Relaxed surfaces of W4C3Ta3 (P4/nmm)

Miller indices refer to the conventional cell with roughly a = 3.2 Å, c = 26.1 Å. A slab's termination, or an adsorbate's site, needn't be the most stable one. Unless it was free, the lattice is the bulk crystal's, which may come from another functional.

A (001) slab (6 C, 6 Ta and 8 W atoms), relaxed in RPBE with the first 9 atoms held:
20
Lattice="3.1841 0 0 0 3.1841 0 0 0 39.0945" pbc="T T F"
C 0.796 0.796 6.17
Ta 2.388 2.388 6.334
C 2.388 2.388 8.365
Ta 0.796 0.796 8.517
W 2.388 2.388 10.484
W 0.796 0.796 11.997
W 2.388 2.388 13.637
W 0.796 0.796 15.216
W 2.388 2.388 16.841
W 0.796 0.796 18.421
W 2.388 2.388 20.059
W 0.796 0.796 21.569
Ta 2.388 2.388 23.561
C 0.796 0.796 23.693
C 2.388 2.388 25.844
Ta 0.796 0.796 25.863
C 0.796 0.796 28.119
Ta 2.388 2.388 28.114
Ta 0.796 0.796 30.232
C 2.388 2.388 30.431

A (001) slab with H added as an adsorbate (24 C, 1 H, 24 Ta and 32 W atoms), relaxed in RPBE with the first 44 atoms held:
81
Lattice="6.3682 0 0 0 6.3682 0 0 0 39.0945" pbc="T T F"
C 2.388 2.388 6.16
C 5.572 2.388 6.16
C 2.388 5.572 6.16
C 5.572 5.572 6.16
Ta 0.796 0.796 6.359
Ta 3.98 0.796 6.359
Ta 0.796 3.98 6.359
Ta 3.98 3.98 6.359
C 0.796 0.796 8.474
C 3.98 0.796 8.474
Ta 2.388 2.388 8.475
Ta 5.572 2.388 8.475
C 0.796 3.98 8.474
C 3.98 3.98 8.474
Ta 2.388 5.572 8.475
Ta 5.572 5.572 8.475
Ta 0.796 0.796 10.737
Ta 3.98 0.796 10.737
C 2.388 2.388 10.741
C 5.572 2.388 10.741
Ta 0.796 3.98 10.737
Ta 3.98 3.98 10.737
C 2.388 5.572 10.741
C 5.572 5.572 10.741
C 0.796 0.796 12.906
C 3.98 0.796 12.906
C 0.796 3.98 12.906
C 3.98 3.98 12.906
Ta 2.388 2.388 13.014
Ta 5.572 2.388 13.014
Ta 2.388 5.572 13.014
Ta 5.572 5.572 13.014
W 0.796 0.796 15.022
W 3.98 0.796 15.022
W 0.796 3.98 15.022
W 3.98 3.98 15.022
W 2.388 2.388 16.534
W 5.572 2.388 16.534
W 2.388 5.572 16.534
W 5.572 5.572 16.534
W 0.796 0.796 18.174
W 3.98 0.796 18.174
W 0.796 3.98 18.174
W 3.98 3.98 18.174
W 2.388 2.388 19.75
W 5.572 2.388 19.751
W 2.388 5.572 19.751
W 5.572 5.572 19.751
W 0.796 0.796 21.382
W 3.98 0.796 21.382
W 0.796 3.98 21.382
W 3.98 3.98 21.382
W 2.388 2.388 22.955
W 5.572 2.388 22.958
W 2.388 5.572 22.958
W 5.572 5.572 22.957
W 0.794 0.794 24.602
W 3.982 0.794 24.602
W 0.794 3.982 24.602
W 3.982 3.982 24.602
W 2.388 2.388 26.091
W 5.572 2.388 26.132
W 2.388 5.572 26.132
W 5.572 5.572 26.13
Ta 0.82 0.82 28.126
Ta 3.956 0.82 28.126
Ta 0.82 3.956 28.126
Ta 3.956 3.956 28.126
C 2.388 2.388 28.225
C 5.572 5.572 28.235
C 5.572 2.388 28.256
C 2.388 5.572 28.256
Ta 5.572 2.388 30.301
Ta 2.388 5.572 30.301
Ta 5.572 5.572 30.264
C 0.788 0.788 30.431
C 3.988 0.788 30.431
C 0.788 3.988 30.431
C 3.988 3.988 30.431
Ta 2.388 2.388 30.455
H 2.388 2.388 32.29

A (001) slab with H added as an adsorbate (24 C, 1 H, 24 Ta and 32 W atoms), relaxed in RPBE with the first 36 atoms held:
81
Lattice="6.3682 0 0 0 6.3682 0 0 0 39.0945" pbc="T T F"
C 0.796 0.796 6.17
C 3.98 0.796 6.17
C 0.796 3.98 6.17
C 3.98 3.98 6.17
Ta 2.388 2.388 6.334
Ta 5.572 2.388 6.334
Ta 2.388 5.572 6.334
Ta 5.572 5.572 6.334
C 2.388 2.388 8.365
C 5.572 2.388 8.365
C 2.388 5.572 8.365
C 5.572 5.572 8.365
Ta 0.796 0.796 8.517
Ta 3.98 0.796 8.517
Ta 0.796 3.98 8.517
Ta 3.98 3.98 8.517
W 2.388 2.388 10.484
W 5.572 2.388 10.484
W 2.388 5.572 10.484
W 5.572 5.572 10.484
W 0.796 0.796 11.997
W 3.98 0.796 11.997
W 0.796 3.98 11.997
W 3.98 3.98 11.997
W 2.388 2.388 13.637
W 5.572 2.388 13.637
W 2.388 5.572 13.637
W 5.572 5.572 13.637
W 0.796 0.796 15.216
W 3.98 0.796 15.216
W 0.796 3.98 15.216
W 3.98 3.98 15.216
W 2.388 2.388 16.841
W 5.572 2.388 16.841
W 2.388 5.572 16.841
W 5.572 5.572 16.841
W 0.796 0.796 18.419
W 3.98 0.796 18.419
W 0.796 3.98 18.419
W 3.98 3.98 18.42
W 2.388 2.388 20.059
W 5.572 2.388 20.059
W 2.388 5.572 20.059
W 5.572 5.572 20.059
W 0.796 0.796 21.569
W 3.98 0.796 21.571
W 0.796 3.98 21.571
W 3.98 3.98 21.573
Ta 2.389 2.389 23.571
Ta 5.571 2.389 23.571
Ta 2.389 5.571 23.571
Ta 5.571 5.571 23.571
C 0.796 0.796 23.679
C 3.98 0.796 23.696
C 0.796 3.98 23.696
C 3.98 3.98 23.693
Ta 0.796 0.796 25.835
C 2.39 2.39 25.847
C 5.57 2.39 25.847
C 2.39 5.57 25.847
C 5.57 5.57 25.847
Ta 3.98 0.796 25.868
Ta 0.796 3.98 25.868
Ta 3.98 3.98 25.862
C 0.796 0.796 28.104
C 3.98 0.796 28.131
Ta 2.349 2.349 28.125
Ta 5.611 2.349 28.125
C 0.796 3.98 28.131
C 3.98 3.98 28.132
Ta 2.349 5.611 28.125
Ta 5.611 5.611 28.125
Ta 3.98 0.796 30.248
Ta 0.796 3.98 30.248
Ta 3.98 3.98 30.222
Ta 0.796 0.796 30.422
C 2.402 2.402 30.422
C 5.559 2.402 30.422
C 2.402 5.559 30.422
C 5.559 5.559 30.422
H 0.796 0.796 32.24
